Relaxed structures: Fm-3m HfC(100) on P63mc AlN(11-20)

5 cells of HfC(100) on 2 of AlN(11-20), with [031] along [1-101]; the film is strained by +3.7% and −4.0% in the plane and +0.2% along its normal. The learned potential PET-MAD placed the film on the substrate, for up to three pairs of terminations. DFT then relaxed up to 6 Å on each side of the interface, with the rest of the substrate held and the rest of the film rigid, and the same atoms of each slab alone.

The interface (48 Al, 25 C, 25 Hf and 48 N atoms), relaxed in r2SCAN+rVV10:
146
Lattice="4.9718 5.3721 0 -4.9718 5.3721 0 0 0 43.2" pbc="T T F"
N 0.623 4.478 7.375
N -1.865 6.269 7.374
N 3.107 6.269 7.374
N 0.623 9.85 7.375
Al -0.102 0.734 7.545
Al -2.587 4.64 7.542
Al 2.385 4.64 7.542
Al -0.103 6.106 7.545
N 0.591 1.79 8.895
N -1.895 3.582 8.893
Al 0.001 3.568 8.856
N 3.077 3.582 8.893
Al -2.484 7.176 8.857
N 0.591 7.162 8.895
Al 2.488 7.176 8.857
Al 0.001 8.94 8.856
N 0.577 4.468 10.45
N 0.577 9.84 10.45
Al -0.009 0.891 10.469
Al -2.494 4.482 10.468
Al 2.478 4.482 10.468
N -1.909 6.277 10.45
Al -0.009 6.263 10.469
N 3.063 6.277 10.45
N 0.582 1.79 12.002
N -1.904 3.582 12.002
Al -0.009 3.579 12.004
N 3.068 3.582 12.002
Al -2.494 7.166 12.005
N 0.582 7.162 12.002
Al 2.477 7.166 12.005
Al -0.009 8.951 12.004
Al -0.008 0.895 13.551
Al -2.494 4.477 13.551
N 0.58 4.477 13.551
Al 2.478 4.477 13.551
N -1.906 6.267 13.551
Al -0.008 6.267 13.551
N 3.066 6.267 13.551
N 0.58 9.849 13.551
N 0.58 1.791 15.102
N -1.906 3.581 15.102
Al -0.008 3.581 15.102
N 3.066 3.581 15.102
Al -2.494 7.163 15.102
N 0.58 7.163 15.102
Al 2.478 7.163 15.102
Al -0.008 8.954 15.102
Al -0.008 0.895 16.652
Al -2.494 4.477 16.652
N 0.58 4.477 16.652
Al 2.478 4.477 16.652
N -1.906 6.267 16.652
Al -0.008 6.267 16.652
N 3.066 6.267 16.652
N 0.58 9.849 16.652
N 0.58 1.791 18.203
N -1.906 3.581 18.203
Al -0.008 3.581 18.203
N 3.066 3.581 18.203
Al -2.494 7.163 18.203
N 0.58 7.163 18.203
Al 2.478 7.163 18.203
Al -0.008 8.954 18.203
Al 2.478 4.473 19.75
Al -0.013 6.268 19.747
N 0.58 9.86 19.742
Al -0.007 0.906 19.763
Al -2.496 4.481 19.76
N 0.578 4.478 19.767
N -1.911 6.271 19.76
N 3.069 6.266 19.755
N 0.569 1.815 21.323
N -1.917 3.592 21.312
Al -0.035 3.594 21.321
N 3.069 3.573 21.304
Al -2.505 7.147 21.321
N 0.588 7.166 21.282
Al 2.486 7.177 21.295
Al 0.008 8.962 21.279
Al 2.395 4.528 22.782
Al -0.038 6.289 22.83
N 0.633 9.922 22.791
Al 0.029 0.943 22.91
N 0.536 4.491 22.911
N -1.875 6.23 22.861
N 3.035 6.265 22.86
Al -2.42 4.416 22.959
Al -0.226 9.151 24.166
N -1.72 3.272 24.344
N 2.94 3.761 24.337
Al 2.179 7.146 24.306
N 0.354 7.423 24.275
N 0.876 1.649 24.423
Al 0.134 3.353 24.436
Al -2.23 7.296 24.366
Hf 2.511 4.34 26.471
C 1.617 6.48 26.545
C 0.443 3.433 26.568
C 4.496 5.246 26.616
Hf -3.583 6.376 26.596
C -1.597 7.442 26.588
Hf -1.495 2.311 26.677
C -2.566 4.377 26.744
Hf -0.544 5.449 26.676
Hf 0.508 8.572 26.765
C -1.497 2.201 28.906
Hf 0.507 3.267 28.888
C 2.472 4.319 28.908
C -0.504 5.427 28.887
Hf 4.447 5.393 28.914
C -3.535 6.502 28.93
Hf 1.498 6.462 28.928
Hf -1.543 7.549 28.907
C 0.472 8.597 28.93
Hf -2.494 4.336 28.969
Hf -1.507 2.181 31.232
C 0.481 3.255 31.232
C -2.502 4.329 31.232
Hf 2.47 4.33 31.232
Hf -0.513 5.404 31.232
C 4.459 5.404 31.232
Hf -3.496 6.478 31.232
C 1.476 6.478 31.232
C -1.507 7.553 31.232
Hf 0.482 8.627 31.232
Hf 0.481 3.256 33.51
Hf -2.502 4.33 33.51
Hf 4.458 5.405 33.51
Hf 1.475 6.479 33.51
Hf -1.508 7.554 33.51
C -1.509 2.18 33.564
C 2.468 4.329 33.564
C -0.515 5.403 33.564
C -3.498 6.478 33.564
C 0.48 8.626 33.564
Hf -1.509 2.182 35.769
C 0.48 3.253 35.846
C -2.503 4.328 35.846
Hf 2.469 4.33 35.769
Hf -0.514 5.405 35.769
C 4.457 5.402 35.846
Hf -3.497 6.479 35.769
C 1.474 6.477 35.846
C -1.509 7.551 35.846
Hf 0.48 8.628 35.769

The strained slab of Fm-3m HfC(100) alone (25 C and 25 Hf atoms), relaxed in r2SCAN+rVV10:
50
Lattice="4.9718 5.3721 0 -4.9718 5.3721 0 0 0 22.4" pbc="T T F"
Hf -1.519 2.224 6.646
C 0.47 3.298 6.581
C -2.514 4.373 6.581
Hf 2.459 4.373 6.646
Hf -0.524 5.447 6.646
C 4.447 5.447 6.581
Hf -3.508 6.521 6.646
C 1.464 6.522 6.581
C -1.519 7.596 6.581
Hf 0.47 8.67 6.646
C -1.519 2.224 8.869
Hf 0.47 3.298 8.902
Hf -2.513 4.373 8.902
C 2.459 4.373 8.869
C -0.525 5.447 8.869
Hf 4.447 5.447 8.902
C -3.508 6.521 8.869
Hf 1.464 6.522 8.902
Hf -1.519 7.596 8.902
C 0.47 8.67 8.869
Hf -1.519 2.224 11.201
C 0.47 3.298 11.201
C -2.513 4.373 11.201
Hf 2.459 4.373 11.201
Hf -0.524 5.447 11.201
C 4.447 5.447 11.201
Hf -3.507 6.522 11.201
C 1.464 6.522 11.201
C -1.519 7.596 11.201
Hf 0.47 8.671 11.201
C -1.521 2.223 13.533
Hf 0.469 3.299 13.479
Hf -2.514 4.374 13.479
C 2.457 4.372 13.533
C -0.526 5.447 13.533
Hf 4.447 5.448 13.479
C -3.509 6.521 13.533
Hf 1.464 6.523 13.479
Hf -1.519 7.597 13.479
C 0.468 8.67 13.533
Hf -1.52 2.225 15.738
Hf 2.457 4.374 15.738
Hf -0.526 5.448 15.738
Hf -3.509 6.523 15.738
Hf 0.468 8.671 15.738
C 0.469 3.297 15.815
C -2.514 4.371 15.815
C 4.446 5.446 15.815
C 1.463 6.52 15.815
C -1.52 7.594 15.815
